Relaxed structures from a DFT study of interstitial Ti at the Frank partial of interstitial type in Si (Fd-3m)

They can include metastable forms and reference structures, such as a clean host or a free molecule. Learned potentials proposed many of the starting structures, and made any amorphous part.

The defect in the dipole's cell (Si624Ti, charge +2, net moment 1.2 μB), relaxed in r2SCAN:
625
Lattice="20.0514 -20.3168 -0.0005 20.2121 20.3168 -0.0013 0 0 15.3992" pbc="T T T"
Si 25.358 -12.399 0.022
Si 18.643 -9.762 0.018
Si 14.134 -9.134 0.002
Si 20.889 -9.023 0.038
Si 14.14 -6.75 0.041
Si 28.008 3.071 0.041
Si 25.57 6.796 0.028
Si 18.801 9.018 0.036
Si 21.049 9.768 0.014
Si 14.335 12.395 0.021
Si 25.369 -10.057 0.057
Si 27.656 -9.536 0.1
Si 27.648 -7.156 0.112
Si 20.903 -6.678 0.076
Si 29.92 -6.602 0.12
Si 23.177 -6.009 0.095
Si 16.373 -5.888 0.065
Si 29.941 -4.217 0.146
Si 23.2 -3.646 0.133
Si 16.381 -3.512 0.116
Si 25.476 -2.974 0.149
Si 11.798 -2.807 0.119
Si 18.657 -2.737 0.124
Si 21.039 2.747 0.121
Si 23.32 3.53 0.106
Si 16.455 3.603 0.136
Si 23.338 5.912 0.059
Si 16.499 5.978 0.097
Si 9.777 6.555 0.131
Si 18.778 6.667 0.074
Si 12.045 7.133 0.117
Si 12.04 9.513 0.1
Si 14.324 10.05 0.058
Si 25.358 -0.584 0.236
Si 18.704 -0.366 0.187
Si 20.977 0.375 0.184
Si 14.168 2.893 0.165
Si 9.759 4.158 0.177
Si 14.174 0.474 0.277
Si 11.913 -0.293 0.424
Si 27.587 0.048 0.395
Si 8.296 -1.337 1.471
Si 31.432 1.408 1.547
Si 6.008 -1.134 1.597
Si 33.711 1.143 1.639
Si 35.84 -1.948 1.743
Si 33.724 -1.123 1.663
Si 5.952 1.129 1.661
Si 3.841 1.958 1.742
Si 37.808 1.985 1.741
Si 22.081 18.349 1.734
Si 19.742 -19.146 1.757
Si 17.563 -15.99 1.841
Si 6.381 -4.761 1.839
Si 8.5 -3.631 1.839
Si 31.213 3.746 1.827
Si 33.346 4.827 1.842
Si 22.127 16.008 1.835
Si 19.932 19.159 1.753
Si 24.117 -16.059 1.874
Si 19.758 -15.202 1.859
Si 26.442 -13.254 1.947
Si 13.098 -13.165 1.868
Si 19.754 -12.871 1.9
Si 15.282 -12.212 1.89
Si 21.988 -12.148 1.922
Si 15.279 -9.856 1.926
Si 10.817 -9.548 1.89
Si 17.506 -9.012 1.947
Si 10.857 -7.174 1.888
Si 33.326 -4.738 1.901
Si 35.621 -4.25 1.872
Ti 28.854 1.483 1.886
Si 6.363 4.738 1.902
Si 28.865 7.261 1.878
Si 22.198 9.03 1.941
Si 28.89 9.633 1.89
Si 24.424 9.892 1.919
Si 17.705 12.151 1.919
Si 24.43 12.249 1.884
Si 19.939 12.881 1.895
Si 26.611 13.23 1.864
Si 13.252 13.25 1.946
Si 19.933 15.213 1.854
Si 28.74 -10.449 2.029
Si 22.005 -9.815 1.961
Si 24.282 -9.197 1.986
Si 31.003 -7.513 2.039
Si 24.296 -6.837 2.019
Si 17.516 -6.651 1.988
Si 26.58 -6.232 2.043
Si 12.98 -6.019 1.97
Si 19.777 -5.885 2.006
Si 12.966 -3.586 2.035
Si 19.804 -3.522 2.046
Si 15.227 -2.732 2.048
Si 24.488 2.733 2.023
Si 19.888 3.528 2.042
Si 26.739 3.648 1.987
Si 19.921 5.891 2.002
Si 26.75 6.087 1.957
Si 13.111 6.202 2.046
Si 22.184 6.667 1.979
Si 15.392 6.823 2.019
Si 8.697 7.489 2.041
Si 15.412 9.186 1.985
Si 17.687 9.815 1.958
Si 10.959 10.427 2.029
Si 26.598 -3.83 2.076
Si 28.908 -3.296 2.126
Si 22.09 -2.8 2.063
Si 22.104 -0.419 2.121
Si 17.568 0.422 2.12
Si 17.598 2.798 2.063
Si 10.793 3.154 2.136
Si 13.074 3.796 2.081
Si 15.302 -0.339 2.174
Si 24.368 0.331 2.161
Si 10.876 0.718 2.424
Si 28.888 -0.953 2.594
Si 8.823 -0.069 3.335
Si 30.882 0.079 3.432
Si 5.03 -1.923 3.544
Si 32.56 -1.593 3.596
Si 2.873 -1.157 3.649
Si 7.152 1.596 3.58
Si 34.659 1.959 3.587
Si 20.754 -18.341 3.686
Si 36.834 -1.142 3.671
Si 2.841 1.157 3.668
Si 36.81 1.172 3.659
Si 18.922 18.352 3.684
Si 20.831 -15.999 3.779
Si 23.049 -15.263 3.802
Si 16.479 -15.217 3.773
Si 16.438 -12.896 3.813
Si 23.078 -12.949 3.844
Si 18.65 -12.095 3.83
Si 11.967 -10.196 3.818
Si 9.707 -6.528 3.803
Si 5.177 -4.212 3.755
Si 9.725 -4.139 3.788
Si 32.245 -3.883 3.825
Si 7.444 3.881 3.824
Si 30 4.259 3.784
Si 34.521 4.252 3.765
Si 30.018 6.636 3.801
Si 32.15 7.764 3.8
Si 25.585 9.19 3.846
Si 27.74 10.269 3.817
Si 21.051 12.109 3.824
Si 27.783 12.632 3.796
Si 23.262 12.921 3.805
Si 16.615 12.954 3.841
Si 23.222 15.243 3.765
Si 16.64 15.269 3.799
Si 18.857 16.009 3.775
Si 25.359 -12.398 3.873
Si 25.371 -10.055 3.909
Si 18.649 -9.755 3.87
Si 14.127 -9.145 3.855
Si 20.897 -9.013 3.89
Si 14.137 -6.757 3.893
Si 20.916 -6.664 3.928
Si 23.194 -5.986 3.947
Si 16.37 -5.892 3.917
Si 27.947 2.915 3.935
Si 23.33 3.523 3.945
Si 23.341 5.908 3.902
Si 16.499 5.978 3.947
Si 18.779 6.667 3.923
Si 25.574 6.795 3.88
Si 18.801 9.018 3.886
Si 21.049 9.768 3.863
Si 14.324 10.05 3.908
Si 14.335 12.394 3.873
Si 27.658 -9.533 3.952
Si 27.653 -7.152 3.968
Si 29.927 -6.597 3.989
Si 29.94 -4.212 4.046
Si 23.229 -3.613 3.984
Si 16.38 -3.514 3.967
Si 25.515 -2.917 4.012
Si 11.798 -2.807 3.97
Si 18.656 -2.738 3.976
Si 18.703 -0.367 4.039
Si 20.977 0.374 4.038
Si 21.045 2.746 3.966
Si 14.168 2.893 4.015
Si 16.455 3.603 3.986
Si 9.759 4.158 4.027
Si 9.777 6.555 3.981
Si 12.045 7.133 3.968
Si 12.04 9.514 3.952
Si 25.504 -0.504 4.101
Si 14.174 0.474 4.127
Si 11.913 -0.293 4.274
Si 27.775 0.192 4.281
Si 8.294 -1.336 5.322
Si 6.006 -1.133 5.448
Si 31.403 1.372 5.389
Si 33.736 -1.107 5.536
Si 5.95 1.129 5.511
Si 33.687 1.155 5.487
Si 19.743 -19.146 5.609
Si 35.844 -1.949 5.6
Si 3.839 1.958 5.593
Si 37.809 1.984 5.597
Si 22.08 18.35 5.584
Si 19.931 19.159 5.605
Si 24.117 -16.059 5.724
Si 17.565 -15.991 5.693
Si 19.76 -15.2 5.709
Si 13.091 -13.188 5.724
Si 15.273 -12.22 5.742
Si 10.811 -9.558 5.742
Si 10.855 -7.181 5.738
Si 6.38 -4.76 5.69
Si 35.624 -4.251 5.723
Si 8.498 -3.63 5.69
Si 31.193 3.676 5.691
Si 33.314 4.802 5.695
Si 28.846 7.233 5.737
Si 28.888 9.612 5.739
Si 24.429 12.249 5.733
Si 19.939 12.881 5.745
Si 26.609 13.232 5.715
Si 19.932 15.212 5.704
Si 22.126 16.009 5.684
Si 26.442 -13.254 5.797
Si 19.757 -12.869 5.751
Si 21.991 -12.144 5.772
Si 15.277 -9.863 5.777
Si 22.01 -9.809 5.812
Si 24.286 -9.187 5.836
Si 17.504 -9.013 5.798
Si 17.518 -6.652 5.838
Si 12.977 -6.023 5.821
Si 33.328 -4.735 5.755
Si 6.363 4.738 5.752
Si 19.922 5.891 5.849
Si 26.735 6.047 5.801
Si 22.187 6.664 5.826
Si 22.198 9.027 5.789
Si 15.412 9.186 5.835
Si 17.687 9.815 5.808
Si 24.423 9.891 5.768
Si 17.705 12.151 5.769
Si 13.253 13.252 5.798
Si 28.741 -10.448 5.88
Si 31.005 -7.515 5.899
Si 24.305 -6.824 5.869
Si 26.587 -6.211 5.894
Si 19.78 -5.882 5.856
Si 26.621 -3.803 5.929
Si 12.965 -3.589 5.885
Si 19.809 -3.519 5.896
Si 22.097 -2.794 5.912
Si 15.225 -2.734 5.898
Si 24.474 2.732 5.877
Si 17.601 2.797 5.912
Si 19.891 3.527 5.889
Si 26.735 3.595 5.873
Si 13.074 3.796 5.931
Si 13.112 6.201 5.895
Si 15.392 6.823 5.869
Si 8.697 7.489 5.891
Si 10.96 10.426 5.884
Si 28.9 -3.164 5.987
Si 22.127 -0.418 5.962
Si 15.301 -0.34 6.024
Si 24.398 0.337 6.007
Si 17.567 0.422 5.97
Si 10.793 3.154 5.986
Si 28.829 -0.726 6.299
Si 10.875 0.718 6.273
Si 8.823 -0.068 7.184
Si 30.861 0.084 7.234
Si 5.026 -1.92 7.395
Si 7.151 1.596 7.429
Si 34.654 1.948 7.433
Si 20.751 -18.341 7.54
Si 32.531 -1.585 7.452
Si 2.868 -1.157 7.502
Si 36.836 -1.142 7.527
Si 2.837 1.157 7.52
Si 36.805 1.172 7.514
Si 18.922 18.352 7.536
Si 20.832 -15.999 7.629
Si 16.47 -15.221 7.622
Si 5.175 -4.209 7.604
Si 9.725 -4.141 7.637
Si 29.968 4.183 7.637
Si 34.513 4.241 7.611
Si 32.127 7.735 7.648
Si 27.783 12.627 7.643
Si 23.22 15.245 7.614
Si 18.857 16.009 7.626
Si 23.05 -15.262 7.651
Si 16.436 -12.899 7.662
Si 23.079 -12.948 7.693
Si 25.36 -12.395 7.722
Si 18.649 -12.095 7.679
Si 11.958 -10.218 7.667
Si 18.651 -9.755 7.719
Si 14.119 -9.156 7.704
Si 20.899 -9.009 7.739
Si 14.134 -6.765 7.742
Si 9.706 -6.53 7.652
Si 32.245 -3.875 7.675
Si 7.444 3.881 7.673
Si 29.993 6.575 7.651
Si 25.571 6.783 7.726
Si 18.801 9.018 7.735
Si 25.585 9.181 7.692
Si 21.049 9.767 7.712
Si 27.739 10.262 7.663
Si 21.05 12.109 7.673
Si 14.336 12.395 7.724
Si 23.26 12.923 7.653
Si 16.616 12.953 7.692
Si 16.641 15.268 7.651
Si 25.373 -10.052 7.758
Si 27.659 -9.527 7.8
Si 27.653 -7.145 7.815
Si 20.921 -6.659 7.777
Si 29.92 -6.568 7.831
Si 23.2 -5.974 7.796
Si 16.368 -5.895 7.766
Si 23.241 -3.599 7.834
Si 16.379 -3.516 7.815
Si 11.797 -2.808 7.819
Si 18.657 -2.739 7.824
Si 21.044 2.747 7.817
Si 27.911 2.82 7.809
Si 23.325 3.526 7.802
Si 16.457 3.603 7.835
Si 23.337 5.908 7.754
Si 16.5 5.978 7.796
Si 9.778 6.555 7.831
Si 18.78 6.666 7.772
Si 12.046 7.131 7.818
Si 12.041 9.511 7.803
Si 14.325 10.05 7.758
Si 29.934 -4.169 7.877
Si 25.527 -2.893 7.86
Si 18.71 -0.367 7.884
Si 20.987 0.374 7.879
Si 14.169 2.893 7.864
Si 9.759 4.158 7.877
Si 25.52 -0.47 7.968
Si 14.172 0.473 7.975
Si 11.911 -0.294 8.123
Si 27.779 0.3 8.135
Si 8.295 -1.335 9.169
Si 31.376 1.362 9.221
Si 6.007 -1.133 9.296
Si 33.663 1.153 9.33
Si 33.726 -1.11 9.384
Si 5.95 1.129 9.361
Si 3.839 1.958 9.443
Si 22.076 18.349 9.438
Si 19.737 -19.147 9.463
Si 17.563 -15.992 9.54
Si 6.379 -4.759 9.537
Si 8.498 -3.63 9.538
Si 35.834 -1.947 9.453
Si 37.801 1.982 9.452
Si 31.193 3.666 9.539
Si 33.31 4.797 9.542
Si 22.126 16.008 9.535
Si 19.925 19.159 9.461
Si 24.117 -16.059 9.573
Si 19.758 -15.201 9.557
Si 26.443 -13.253 9.646
Si 13.086 -13.193 9.568
Si 19.757 -12.87 9.598
Si 15.269 -12.222 9.588
Si 21.991 -12.144 9.62
Si 15.275 -9.866 9.625
Si 10.808 -9.561 9.589
Si 17.503 -9.014 9.646
Si 10.855 -7.183 9.585
Si 33.327 -4.734 9.603
Si 35.623 -4.249 9.572
Si 6.364 4.738 9.602
Si 28.84 7.227 9.582
Si 22.197 9.028 9.639
Si 28.887 9.607 9.586
Si 24.422 9.893 9.612
Si 17.705 12.151 9.62
Si 24.429 12.25 9.579
Si 19.939 12.88 9.595
Si 26.608 13.234 9.56
Si 13.252 13.254 9.648
Si 19.932 15.212 9.555
Si 28.741 -10.448 9.727
Si 22.01 -9.809 9.66
Si 24.286 -9.187 9.684
Si 31.002 -7.508 9.736
Si 24.305 -6.824 9.717
Si 17.517 -6.653 9.686
Si 26.586 -6.21 9.742
Si 12.977 -6.024 9.669
Si 19.779 -5.882 9.704
Si 12.965 -3.59 9.733
Si 19.808 -3.519 9.744
Si 15.225 -2.734 9.746
Si 24.474 2.745 9.738
Si 19.891 3.527 9.74
Si 26.731 3.611 9.717
Si 19.921 5.891 9.7
Si 26.725 6.053 9.66
Si 13.113 6.2 9.745
Si 22.184 6.664 9.677
Si 15.393 6.823 9.719
Si 8.697 7.489 9.74
Si 15.413 9.187 9.685
Si 17.688 9.815 9.659
Si 10.959 10.43 9.727
Si 26.62 -3.802 9.774
Si 28.898 -3.158 9.834
Si 22.096 -2.792 9.76
Si 22.118 -0.415 9.814
Si 17.566 0.422 9.814
Si 17.6 2.797 9.761
Si 10.794 3.153 9.835
Si 13.075 3.795 9.78
Si 15.301 -0.34 9.871
Si 24.383 0.348 9.858
Si 28.811 -0.715 10.142
Si 10.876 0.718 10.123
Si 8.824 -0.069 11.033
Si 30.842 0.092 11.088
Si 5.03 -1.923 11.244
Si 32.514 -1.579 11.3
Si 2.874 -1.157 11.349
Si 7.153 1.596 11.279
Si 34.627 1.944 11.282
Si 20.752 -18.341 11.389
Si 36.819 -1.142 11.383
Si 2.838 1.156 11.37
Si 36.784 1.172 11.366
Si 18.91 18.353 11.391
Si 20.831 -15.999 11.478
Si 23.049 -15.263 11.5
Si 16.472 -15.222 11.468
Si 16.437 -12.9 11.507
Si 23.078 -12.949 11.542
Si 18.649 -12.096 11.526
Si 11.958 -10.215 11.514
Si 9.706 -6.527 11.498
Si 5.177 -4.212 11.454
Si 9.725 -4.138 11.485
Si 32.245 -3.873 11.524
Si 7.444 3.881 11.523
Si 29.969 4.189 11.482
Si 34.515 4.241 11.455
Si 29.994 6.581 11.496
Si 32.128 7.739 11.492
Si 25.58 9.197 11.54
Si 27.737 10.272 11.505
Si 21.051 12.109 11.523
Si 27.782 12.634 11.488
Si 23.263 12.92 11.503
Si 16.614 12.955 11.543
Si 23.222 15.242 11.464
Si 16.639 15.27 11.501
Si 18.856 16.009 11.476
Si 25.359 -12.398 11.571
Si 25.371 -10.055 11.606
Si 18.649 -9.756 11.566
Si 27.658 -9.532 11.648
Si 14.119 -9.155 11.551
Si 20.897 -9.011 11.587
Si 14.133 -6.764 11.59
Si 20.918 -6.661 11.625
Si 23.196 -5.979 11.644
Si 16.367 -5.896 11.614
Si 23.334 5.912 11.608
Si 16.5 5.978 11.646
Si 18.78 6.666 11.623
Si 25.561 6.807 11.572
Si 18.802 9.017 11.586
Si 12.04 9.512 11.648
Si 21.05 9.767 11.562
Si 14.324 10.051 11.608
Si 14.335 12.397 11.573
Si 27.651 -7.152 11.66
Si 29.919 -6.581 11.672
Si 29.936 -4.189 11.709
Si 23.234 -3.603 11.682
Si 16.377 -3.517 11.664
Si 25.52 -2.9 11.704
Si 11.798 -2.807 11.667
Si 18.654 -2.74 11.672
Si 18.698 -0.368 11.731
Si 20.969 0.375 11.724
Si 21.041 2.748 11.671
Si 27.904 2.831 11.653
Si 14.169 2.892 11.714
Si 23.324 3.528 11.66
Si 16.456 3.602 11.684
Si 9.76 4.158 11.726
Si 9.778 6.555 11.68
Si 12.045 7.132 11.666
Si 25.501 -0.479 11.809
Si 14.175 0.474 11.825
Si 11.914 -0.293 11.973
Si 27.751 0.299 11.981
Si 8.296 -1.336 13.02
Si 6.008 -1.134 13.146
Si 31.336 1.375 13.097
Si 33.688 -1.105 13.244
Si 5.952 1.129 13.21
Si 33.628 1.157 13.183
Si 19.736 -19.146 13.311
Si 35.806 -1.94 13.309
Si 3.842 1.958 13.292
Si 37.799 1.983 13.295
Si 22.082 18.348 13.284
Si 19.934 19.159 13.304
Si 24.117 -16.059 13.423
Si 17.563 -15.992 13.388
Si 19.758 -15.202 13.407
Si 13.096 -13.181 13.41
Si 19.754 -12.872 13.448
Si 15.277 -12.217 13.434
Si 10.811 -9.551 13.435
Si 10.855 -7.176 13.433
Si 6.381 -4.761 13.388
Si 35.62 -4.246 13.422
Si 8.5 -3.631 13.388
Si 31.199 3.696 13.385
Si 33.32 4.809 13.384
Si 28.843 7.253 13.421
Si 28.884 9.625 13.427
Si 24.43 12.25 13.433
Si 19.94 12.88 13.445
Si 26.61 13.231 13.411
Si 19.932 15.212 13.404
Si 22.127 16.007 13.384
Si 26.442 -13.254 13.496
Si 21.989 -12.148 13.469
Si 15.278 -9.861 13.472
Si 22.006 -9.814 13.509
Si 24.282 -9.194 13.532
Si 17.504 -9.014 13.494
Si 17.515 -6.653 13.535
Si 12.978 -6.02 13.518
Si 33.326 -4.731 13.451
Si 26.729 3.651 13.541
Si 6.363 4.737 13.451
Si 26.722 6.081 13.496
Si 22.184 6.667 13.53
Si 22.198 9.03 13.491
Si 15.412 9.186 13.534
Si 17.688 9.815 13.508
Si 24.423 9.892 13.467
Si 17.706 12.151 13.469
Si 13.25 13.255 13.498
Si 28.74 -10.449 13.577
Si 31.002 -7.516 13.58
Si 24.297 -6.834 13.565
Si 26.58 -6.227 13.588
Si 19.776 -5.886 13.553
Si 26.608 -3.824 13.615
Si 12.965 -3.587 13.582
Si 19.802 -3.523 13.592
Si 22.087 -2.799 13.608
Si 15.226 -2.733 13.596
Si 24.478 2.74 13.595
Si 17.598 2.797 13.612
Si 19.888 3.528 13.591
Si 13.074 3.796 13.63
Si 19.921 5.891 13.552
Si 13.112 6.202 13.594
Si 15.392 6.823 13.568
Si 8.697 7.488 13.59
Si 10.959 10.425 13.575
Si 28.898 -3.209 13.661
Si 22.092 -0.419 13.655
Si 15.302 -0.339 13.723
Si 24.347 0.336 13.685
Si 17.567 0.422 13.668
Si 10.794 3.154 13.685
Si 28.768 -0.792 13.973
Si 10.877 0.718 13.972
Si 8.825 -0.069 14.883
Si 30.759 0.097 14.961
Si 5.031 -1.923 15.094
Si 7.153 1.596 15.129
Si 34.635 1.955 15.112
Si 20.755 -18.341 15.235
Si 32.471 -1.567 15.165
Si 2.874 -1.157 15.199
Si 36.835 -1.141 15.218
Si 2.841 1.156 15.217
Si 36.791 1.173 15.213
Si 18.922 18.352 15.232
Si 20.83 -15.999 15.328
Si 16.476 -15.221 15.319
Si 9.708 -6.528 15.35
Si 5.178 -4.212 15.304
Si 9.726 -4.14 15.336
Si 34.517 4.248 15.301
Si 30.028 4.359 15.314
Si 30.047 6.701 15.334
Si 32.171 7.798 15.338
Si 27.784 12.631 15.341
Si 23.222 15.243 15.315
Si 16.639 15.27 15.348
Si 18.856 16.009 15.325
Si 23.048 -15.263 15.35
Si 16.434 -12.899 15.358
Si 23.076 -12.95 15.392
Si 18.646 -12.1 15.376
Si 11.977 -10.173 15.363
Si 32.244 -3.873 15.376
Si 7.444 3.881 15.373
Si 25.585 9.191 15.396
Si 27.741 10.267 15.359
Si 21.051 12.11 15.373
Si 23.262 12.921 15.354
Si 16.615 12.955 15.391
